Relaxed structures from a DFT study of the reaction SiHCl3* → SiCl3* + H* on Si-terminated CoSi2(111) precovered with 9.0 Cl per nm²

They can include metastable forms and reference structures, such as a clean host or a free molecule. Learned potentials proposed many of the starting structures, and made any amorphous part.

A slab (Cl10Co36Si72), relaxed in rev-vdW-DF2 with the first 54 atoms held:
118
Lattice="11.3475 0 0 -5.6737 9.8272 0 0 0 30" pbc="T T F"
Si 0 2.184 6
Si 3.783 2.184 6
Si 7.565 2.184 6
Si -1.891 5.46 6
Si 1.891 5.46 6
Si 5.674 5.46 6
Si -3.782 8.735 6
Si 0 8.735 6
Si 3.783 8.735 6
Co 1.891 1.092 6.772
Co 5.674 1.092 6.772
Co 9.456 1.092 6.772
Co 0 4.368 6.772
Co 3.783 4.368 6.772
Co 7.565 4.368 6.772
Co -1.891 7.643 6.772
Co 1.891 7.643 6.772
Co 5.674 7.643 6.772
Si 0 0 7.544
Si 3.783 0 7.544
Si 7.565 0 7.544
Si -1.891 3.276 7.544
Si 1.891 3.276 7.544
Si 5.674 3.276 7.544
Si -3.783 6.552 7.544
Si 0 6.552 7.544
Si 3.783 6.552 7.544
Si 1.891 1.092 9.088
Si 5.674 1.092 9.088
Si 9.456 1.092 9.088
Si 0 4.368 9.088
Si 3.783 4.368 9.088
Si 7.565 4.368 9.088
Si -1.891 7.643 9.088
Si 1.891 7.643 9.088
Si 5.674 7.643 9.088
Co 0 0 9.861
Co 3.783 0 9.861
Co 7.565 0 9.861
Co -1.891 3.276 9.861
Co 1.891 3.276 9.861
Co 5.674 3.276 9.861
Co -3.783 6.552 9.861
Co 0 6.552 9.861
Co 3.783 6.552 9.861
Si 0 2.184 10.633
Si 3.783 2.184 10.633
Si 7.565 2.184 10.633
Si -1.891 5.46 10.633
Si 1.891 5.46 10.633
Si 5.674 5.46 10.633
Si -3.782 8.735 10.633
Si 0 8.735 10.633
Si 3.783 8.735 10.633
Si -1.856 3.276 12.182
Si 1.898 3.259 12.169
Si 5.674 3.271 12.168
Si -3.765 6.543 12.189
Si 0.001 6.524 12.17
Si 3.802 6.532 12.174
Si -5.63 9.813 12.185
Si -1.888 9.811 12.171
Si 1.92 9.815 12.175
Co 7.58 2.184 12.931
Co 0.009 8.719 12.905
Co 3.822 8.723 12.923
Co 0.03 2.173 12.97
Co 3.765 2.159 12.983
Co 1.879 5.438 12.957
Co -1.871 5.456 12.994
Co 5.684 5.459 13.008
Co -3.753 8.728 12.985
Si 5.685 1.094 13.607
Si 3.78 4.363 13.616
Si 7.575 4.365 13.646
Si 1.92 7.634 13.617
Si 9.47 1.087 13.657
Si -1.877 7.632 13.739
Si 5.694 7.644 13.75
Si 1.885 1.075 13.782
Si 0.004 4.355 13.764
Si 7.614 2.16 15.239
Si 0.061 8.728 15.152
Si 3.787 8.713 15.235
Si 0.031 2.194 15.252
Si 3.752 2.164 15.288
Si 1.886 5.423 15.266
Si -1.842 5.475 15.312
Si -3.73 8.726 15.281
Si 5.702 5.566 15.365
Co 3.828 4.367 15.846
Co 5.706 1.082 15.868
Co 7.575 4.366 15.879
Co 1.897 7.625 15.882
Co 9.508 1.046 15.954
Co 0.007 4.309 16.112
Co -1.811 7.666 16.074
Co 5.698 7.745 16.069
Co 1.768 1.058 16.19
Si 3.889 0.031 16.548
Si 5.685 3.249 16.631
Si 1.908 9.804 16.563
Si 9.408 3.193 16.661
Si 1.976 3.296 16.725
Si -3.744 6.537 16.704
Si 3.739 6.534 16.67
Si 0.11 6.644 16.725
Si -0.242 0.738 17.47
Cl 5.606 8.585 18.228
Cl 2.723 0.469 18.271
Cl -0.042 5.156 18.28
Cl -0.933 8.017 18.277
Cl 8.732 3.29 18.625
Cl 5.588 3.137 18.708
Cl 2.441 3.486 18.741
Cl 3.486 6.472 18.748
Cl 7.561 6.28 18.775
Cl -0.122 1.608 19.367
